Relaxed surfaces of Ge4Co3Ir8 (P4/mmm)

Miller indices refer to the conventional cell with roughly a = 4.2 Å, c = 11.8 Å. A slab's termination, or an adsorbate's site, needn't be the most stable one. Unless it was free, the lattice is the bulk crystal's, which may come from another functional.

A (103) slab (18 Co, 24 Ge and 48 Ir atoms, net moment 47.5 μB), relaxed in r2SCAN:
90
Lattice="8.3915 0 0 0 17.2657 0 0 0 22.9357" pbc="T T F"
Ge 0 3.9 7.358
Co 0 16.167 7.736
Ir 0 1.412 7.795
Ir 4.196 1.36 7.832
Co 4.196 16.172 7.776
Ge 2.073 14.759 7.936
Ge 6.319 14.759 7.936
Ge 2.091 7.397 7.998
Ge 6.3 7.397 7.998
Ir 4.196 13.664 8.341
Co 2.133 2.433 8.423
Co 6.259 2.433 8.423
Ge 0 11.173 8.361
Ge 4.196 11.183 8.372
Ir 2.037 4.924 8.451
Ir 6.355 4.924 8.451
Ir 0 13.649 8.509
Ir 2.091 17.096 8.888
Ir 6.301 17.096 8.888
Ir 0 8.407 9.028
Ir 4.196 8.422 9.022
Co 4.196 6.008 9.122
Ir 2.096 9.913 9.077
Ir 6.295 9.913 9.077
Co 0 6.009 9.295
Ir 4.196 3.588 9.562
Ir 2.103 12.375 9.668
Ir 6.289 12.375 9.668
Ir 0 3.542 9.86
Ge 0 0.924 10.132
Ge 4.196 0.967 10.169
Ir 4.196 15.725 10.349
Ir 0 15.7 10.355
Ir 2.097 7.044 10.49
Ir 6.294 7.044 10.49
Co 4.196 13.24 10.686
Ge 2.129 4.563 10.918
Ge 6.262 4.563 10.918
Ir 0 10.549 10.937
Ir 4.196 10.59 10.949
Co 0 13.173 10.915
Ir 2.074 1.954 11.086
Ir 6.318 1.954 11.086
Ge 0 8.076 11.475
Ge 4.196 8.102 11.461
Co 2.098 16.722 11.468
Co 6.294 16.722 11.468
Ir 2.122 14.224 11.849
Ir 6.27 14.224 11.849
Co 4.196 3.005 12.021
Ir 0 5.588 11.987
Ir 4.196 5.63 11.999
Ge 2.067 11.616 12.017
Ge 6.325 11.616 12.017
Co 0 2.939 12.249
Ir 2.098 9.134 12.446
Ir 6.293 9.134 12.446
Ir 0 0.454 12.586
Ir 4.196 0.478 12.581
Ge 0 15.211 12.767
Ge 4.196 15.255 12.804
Ir 4.196 12.636 13.075
Ir 2.093 3.803 13.268
Ir 6.298 3.803 13.268
Ir 0 12.591 13.374
Co 4.196 10.169 13.641
Co 0 10.171 13.814
Ir 2.1 6.266 13.858
Ir 6.292 6.266 13.858
Ir 0 7.757 13.913
Ir 4.196 7.772 13.908
Ir 2.105 16.348 14.047
Ir 6.287 16.348 14.047
Ir 4.196 2.53 14.426
Ir 2.159 11.255 14.485
Ir 6.232 11.255 14.485
Co 2.063 13.745 14.512
Co 6.328 13.745 14.512
Ir 0 2.514 14.595
Ge 0 4.995 14.563
Ge 4.196 5.006 14.575
Ge 2.105 8.782 14.938
Ge 6.287 8.782 14.938
Ge 2.123 1.419 15
Ge 6.269 1.419 15
Ir 0 14.818 15.104
Ir 4.196 14.767 15.141
Co 0 0.007 15.159
Co 4.196 0.011 15.2
Ge 4.196 12.278 15.577

A (103) slab with N added as an adsorbate (18 Co, 24 Ge, 48 Ir and 1 N atoms, net moment 45.7 μB), relaxed in r2SCAN with the first 47 atoms held:
91
Lattice="8.3915 0 0 0 17.2657 0 0 0 22.9357" pbc="T T F"
Ge 0 3.9 6.108
Ir 0 1.412 6.545
Co 0 16.167 6.486
Co 4.196 16.172 6.526
Ir 4.196 1.36 6.582
Ge 2.091 7.397 6.748
Ge 6.3 7.397 6.748
Ge 2.073 14.759 6.686
Ge 6.319 14.759 6.686
Ge 0 11.173 7.111
Ge 4.196 11.183 7.122
Ir 4.196 13.664 7.091
Co 2.133 2.433 7.173
Co 6.259 2.433 7.173
Ir 2.037 4.924 7.201
Ir 6.355 4.924 7.201
Ir 0 13.649 7.259
Ir 2.091 17.096 7.638
Ir 6.301 17.096 7.638
Ir 0 8.407 7.778
Ir 4.196 8.422 7.772
Ir 2.096 9.913 7.827
Ir 6.295 9.913 7.827
Co 4.196 6.008 7.872
Co 0 6.009 8.045
Ir 4.196 3.588 8.312
Ir 2.103 12.375 8.418
Ir 6.289 12.375 8.418
Ir 0 3.542 8.61
Ge 0 0.924 8.882
Ge 4.196 0.967 8.919
Ir 0 15.7 9.105
Ir 4.196 15.725 9.099
Ir 2.097 7.044 9.24
Ir 6.294 7.044 9.24
Co 4.196 13.24 9.436
Ge 2.129 4.563 9.668
Ge 6.262 4.563 9.668
Ir 0 10.549 9.687
Ir 4.196 10.59 9.699
Co 0 13.173 9.665
Ir 2.074 1.954 9.836
Ir 6.318 1.954 9.836
Ge 0 8.076 10.225
Ge 4.196 8.102 10.211
Co 2.098 16.722 10.218
Co 6.294 16.722 10.218
Ir 2.123 14.24 10.605
Ir 6.268 14.211 10.611
Ir 0.016 5.589 10.742
Ir 4.183 5.634 10.75
Co 4.203 3.011 10.78
Ge 2.056 11.61 10.771
Ge 6.313 11.616 10.761
Co 8.381 2.935 11.001
Ir 2.098 9.118 11.192
Ir 6.292 9.135 11.187
Ir 4.173 0.481 11.344
Ir 0.032 0.452 11.35
Ge 8.374 15.211 11.511
Ge 4.215 15.258 11.563
Ir 4.17 12.664 11.844
Ir 2.099 3.827 12.006
Ir 6.3 3.816 12.007
Ir 8.363 12.633 12.169
Co 4.195 10.18 12.38
Ir 2.1 6.299 12.618
Ir 6.294 6.263 12.586
Co 8.374 10.184 12.551
Ir 4.217 7.781 12.66
Ir 8.369 7.771 12.663
Ir 6.286 16.278 12.819
Ir 2.133 16.526 12.852
Co 2.075 13.651 13.145
Ir 4.248 2.573 13.195
Ir 2.138 11.201 13.235
Ir 6.233 11.292 13.223
Ge 4.185 5.035 13.333
Ge 0.012 5.051 13.344
Ir 8.356 2.596 13.361
Co 6.349 13.774 13.494
Ge 2.113 1.596 13.706
Ge 2.104 8.752 13.689
Ge 6.282 8.827 13.686
Co 4.301 0.11 13.947
Co 8.299 0.125 13.941
Ge 6.29 1.464 13.897
Ir 4.12 14.836 13.939
Ir 0.082 14.934 13.887
Ge 4.176 12.261 14.32
N 2.038 15.069 14.252

A (103) slab with N added as an adsorbate (18 Co, 24 Ge, 48 Ir and 1 N atoms, net moment 46.1 μB), relaxed in r2SCAN with the first 47 atoms held:
91
Lattice="8.3915 0 0 0 17.2657 0 0 0 22.9357" pbc="T T F"
Ge 0 3.9 6.108
Ir 0 1.412 6.545
Co 0 16.167 6.486
Co 4.196 16.172 6.526
Ir 4.196 1.36 6.582
Ge 2.091 7.397 6.748
Ge 6.3 7.397 6.748
Ge 2.073 14.759 6.686
Ge 6.319 14.759 6.686
Ge 0 11.173 7.111
Ge 4.196 11.183 7.122
Ir 4.196 13.664 7.091
Co 2.133 2.433 7.173
Co 6.259 2.433 7.173
Ir 2.037 4.924 7.201
Ir 6.355 4.924 7.201
Ir 0 13.649 7.259
Ir 2.091 17.096 7.638
Ir 6.301 17.096 7.638
Ir 0 8.407 7.778
Ir 4.196 8.422 7.772
Ir 2.096 9.913 7.827
Ir 6.295 9.913 7.827
Co 4.196 6.008 7.872
Co 0 6.009 8.045
Ir 4.196 3.588 8.312
Ir 2.103 12.375 8.418
Ir 6.289 12.375 8.418
Ir 0 3.542 8.61
Ge 0 0.924 8.882
Ge 4.196 0.967 8.919
Ir 0 15.7 9.105
Ir 4.196 15.725 9.099
Ir 2.097 7.044 9.24
Ir 6.294 7.044 9.24
Co 4.196 13.24 9.436
Ge 2.129 4.563 9.668
Ge 6.262 4.563 9.668
Ir 0 10.549 9.687
Ir 4.196 10.59 9.699
Co 0 13.173 9.665
Ir 2.074 1.954 9.836
Ir 6.318 1.954 9.836
Ge 0 8.076 10.225
Ge 4.196 8.102 10.211
Co 2.098 16.722 10.218
Co 6.294 16.722 10.218
Ir 2.133 14.229 10.601
Ir 6.259 14.229 10.601
Ir 0 5.577 10.738
Ir 4.196 5.623 10.745
Co 4.196 2.984 10.779
Ge 2.079 11.623 10.769
Ge 6.313 11.623 10.769
Co 0 2.925 10.996
Ir 2.098 9.133 11.19
Ir 6.294 9.133 11.19
Ir 0 0.439 11.345
Ir 4.196 0.451 11.377
Ge 0 15.185 11.527
Ge 4.196 15.238 11.661
Ir 4.196 12.686 11.857
Ir 2.101 3.807 12.02
Ir 6.29 3.807 12.02
Ir 0 12.605 12.137
Co 4.196 10.196 12.376
Ir 2.105 6.281 12.61
Ir 6.287 6.281 12.61
Co 0 10.167 12.554
Ir 0 7.757 12.66
Ir 4.196 7.792 12.655
Ir 2.086 16.355 12.71
Ir 6.306 16.355 12.71
Ir 4.196 2.492 13.194
Ir 2.15 11.254 13.234
Ir 6.241 11.254 13.234
Ir 0 2.499 13.343
Ge 0 4.986 13.289
Ge 4.196 4.988 13.294
Co 2.064 13.757 13.295
Co 6.328 13.757 13.295
Ge 2.106 1.402 13.664
Ge 6.286 1.402 13.664
Ge 2.104 8.789 13.686
Ge 6.288 8.789 13.686
Ir 0 14.839 13.885
Co 0 17.257 13.925
Co 4.196 0.063 14.1
Ir 4.196 14.728 14.106
Ge 4.196 12.223 14.34
N 4.196 16.056 15.301

A (103) slab with O added as an adsorbate (18 Co, 24 Ge, 48 Ir and 1 O atoms, net moment 46.9 μB), relaxed in r2SCAN with the first 47 atoms held:
91
Lattice="8.3915 0 0 0 17.2657 0 0 0 22.9357" pbc="T T F"
Ge 0 3.9 6.108
Ir 0 1.412 6.545
Co 0 16.167 6.486
Co 4.196 16.172 6.526
Ir 4.196 1.36 6.582
Ge 2.091 7.397 6.748
Ge 6.3 7.397 6.748
Ge 2.073 14.759 6.686
Ge 6.319 14.759 6.686
Ge 0 11.173 7.111
Ge 4.196 11.183 7.122
Ir 4.196 13.664 7.091
Co 2.133 2.433 7.173
Co 6.259 2.433 7.173
Ir 2.037 4.924 7.201
Ir 6.355 4.924 7.201
Ir 0 13.649 7.259
Ir 2.091 17.096 7.638
Ir 6.301 17.096 7.638
Ir 0 8.407 7.778
Ir 4.196 8.422 7.772
Ir 2.096 9.913 7.827
Ir 6.295 9.913 7.827
Co 4.196 6.008 7.872
Co 0 6.009 8.045
Ir 4.196 3.588 8.312
Ir 2.103 12.375 8.418
Ir 6.289 12.375 8.418
Ir 0 3.542 8.61
Ge 0 0.924 8.882
Ge 4.196 0.967 8.919
Ir 0 15.7 9.105
Ir 4.196 15.725 9.099
Ir 2.097 7.044 9.24
Ir 6.294 7.044 9.24
Co 4.196 13.24 9.436
Ge 2.129 4.563 9.668
Ge 6.262 4.563 9.668
Ir 0 10.549 9.687
Ir 4.196 10.59 9.699
Co 0 13.173 9.665
Ir 2.074 1.954 9.836
Ir 6.318 1.954 9.836
Ge 0 8.076 10.225
Ge 4.196 8.102 10.211
Co 2.098 16.722 10.218
Co 6.294 16.722 10.218
Ir 2.135 14.231 10.597
Ir 6.256 14.231 10.597
Ir 0 5.583 10.738
Ir 4.196 5.624 10.748
Co 4.196 2.993 10.771
Ge 2.081 11.619 10.769
Ge 6.311 11.619 10.769
Co 0 2.93 10.998
Ir 2.097 9.131 11.19
Ir 6.294 9.131 11.19
Ir 0 0.439 11.354
Ir 4.196 0.453 11.357
Ge 0 15.187 11.51
Ge 4.196 15.238 11.66
Ir 4.196 12.68 11.857
Ir 2.088 3.802 12.018
Ir 6.304 3.802 12.018
Ir 0 12.597 12.129
Co 4.196 10.183 12.382
Ir 2.1 6.267 12.609
Ir 6.291 6.267 12.609
Co 0 10.164 12.561
Ir 0 7.751 12.66
Ir 4.196 7.78 12.656
Ir 2.098 16.348 12.732
Ir 6.294 16.348 12.732
Ir 4.196 2.525 13.178
Ir 2.147 11.245 13.236
Ir 6.245 11.245 13.236
Ge 0 4.976 13.299
Ge 4.196 5.004 13.315
Co 2.068 13.743 13.258
Co 6.324 13.743 13.258
Ir 0 2.484 13.351
Ge 2.139 1.402 13.662
Ge 6.252 1.402 13.662
Ge 2.103 8.779 13.685
Ge 6.288 8.779 13.685
Ir 0 14.83 13.857
Co 0 17.262 13.926
Co 4.196 -0.001 14.08
Ir 4.196 14.67 14.068
Ge 4.196 12.189 14.341
O 4.196 16.013 15.378
